Relaxed crystal structures

TiIrGe (Ima2), relaxed in r2SCAN:
{"group": "Ima2", "cell": {"a": 7.398, "b": 11.243, "c": 6.534}, "sites": [["Ti", "4b", 0.25, 0.0004, 0], ["Ti", "4b", 0.25, 0.1958, 0.3731], ["Ti", "4b", 0.25, 0.7263, 0.8429], ["Ir", "4a", 0, 0, 0.3231], ["Ir", "8c", 0.0464, 0.1239, 0.703], ["Ge", "4b", 0.25, 0.5427, 0.0795], ["Ge", "8c", 0.0033, 0.1676, 0.0746]]}

Ti4Co4Ge7 (I4/mmm), relaxed in r2SCAN:
{"group": "I4/mmm", "cell": {"a": 12.773, "c": 5.048}, "sites": [["Ti", "8h", 0.3631, 0.3631, 0], ["Ti", "8i", 0.1922, 0, 0], ["Co", "16k", 0.15, 0.65, 0.25], ["Ge", "4e", 0, 0, 0.251], ["Ge", "8h", 0.2033, 0.2033, 0], ["Ge", "8i", 0.4031, 0, 0], ["Ge", "8j", 0.215, 0.5, 0]]}

TiNiGe (Pnma), relaxed in r2SCAN:
{"group": "Pnma", "cell": {"a": 6.231, "b": 3.723, "c": 7.092}, "sites": [["Ti", "4c", 0.0246, 0.25, 0.1874], ["Ni", "4c", 0.1374, 0.25, 0.56], ["Ge", "4c", 0.2575, 0.25, 0.8796]]}

TiOsGe (Ima2), relaxed in r2SCAN:
{"group": "Ima2", "cell": {"a": 7.227, "b": 11.333, "c": 6.577}, "sites": [["Ti", "4b", 0.25, 0.0008, 0], ["Ti", "4b", 0.25, 0.2294, 0.3445], ["Ti", "4b", 0.25, 0.6948, 0.881], ["Os", "4a", 0, 0, 0.3305], ["Os", "8c", 0.0414, 0.6262, 0.2081], ["Ge", "4b", 0.25, 0.0387, 0.5895], ["Ge", "8c", 0.0065, 0.6671, 0.5801]]}

Ti4Ni4Ge7 (I4/mmm), relaxed in r2SCAN:
{"group": "I4/mmm", "cell": {"a": 12.853, "c": 5.073}, "sites": [["Ti", "8h", 0.365, 0.365, 0], ["Ti", "8i", 0.1889, 0, 0], ["Ni", "16k", 0.1492, 0.6492, 0.25], ["Ge", "4e", 0, 0, 0.2517], ["Ge", "8h", 0.2019, 0.2019, 0], ["Ge", "8i", 0.4039, 0, 0], ["Ge", "8j", 0.2189, 0.5, 0]]}

TiRuGe (Ima2), relaxed in r2SCAN:
{"group": "Ima2", "cell": {"a": 7.189, "b": 11.316, "c": 6.558}, "sites": [["Ti", "4b", 0.25, 0.0015, 0], ["Ti", "4b", 0.25, 0.2275, 0.3481], ["Ti", "4b", 0.25, 0.6942, 0.8838], ["Ru", "4a", 0, 0, 0.3311], ["Ru", "8c", 0.04, 0.6259, 0.208], ["Ge", "4b", 0.25, 0.0363, 0.5901], ["Ge", "8c", 0.0059, 0.6673, 0.5802]]}

TiRhGe (Ima2), relaxed in r2SCAN:
{"group": "Ima2", "cell": {"a": 7.247, "b": 11.31, "c": 6.563}, "sites": [["Ti", "4b", 0.25, 0.0007, 0], ["Ti", "4b", 0.25, 0.225, 0.3478], ["Ti", "4b", 0.25, 0.6953, 0.8776], ["Rh", "4a", 0, 0, 0.3235], ["Rh", "8c", 0.045, 0.6246, 0.2056], ["Ge", "4b", 0.25, 0.0389, 0.5834], ["Ge", "8c", 0.0048, 0.6677, 0.5766]]}

CeTiGe (P4/nmm), relaxed in r2SCAN:
{"group": "P4/nmm", "origin": 2, "cell": {"a": 4.11, "c": 8.075}, "sites": [["Ce", "2c", 0.25, 0.25, 0.3512], ["Ti", "2a", 0.75, 0.25, 0], ["Ge", "2c", 0.25, 0.25, 0.7788]]}
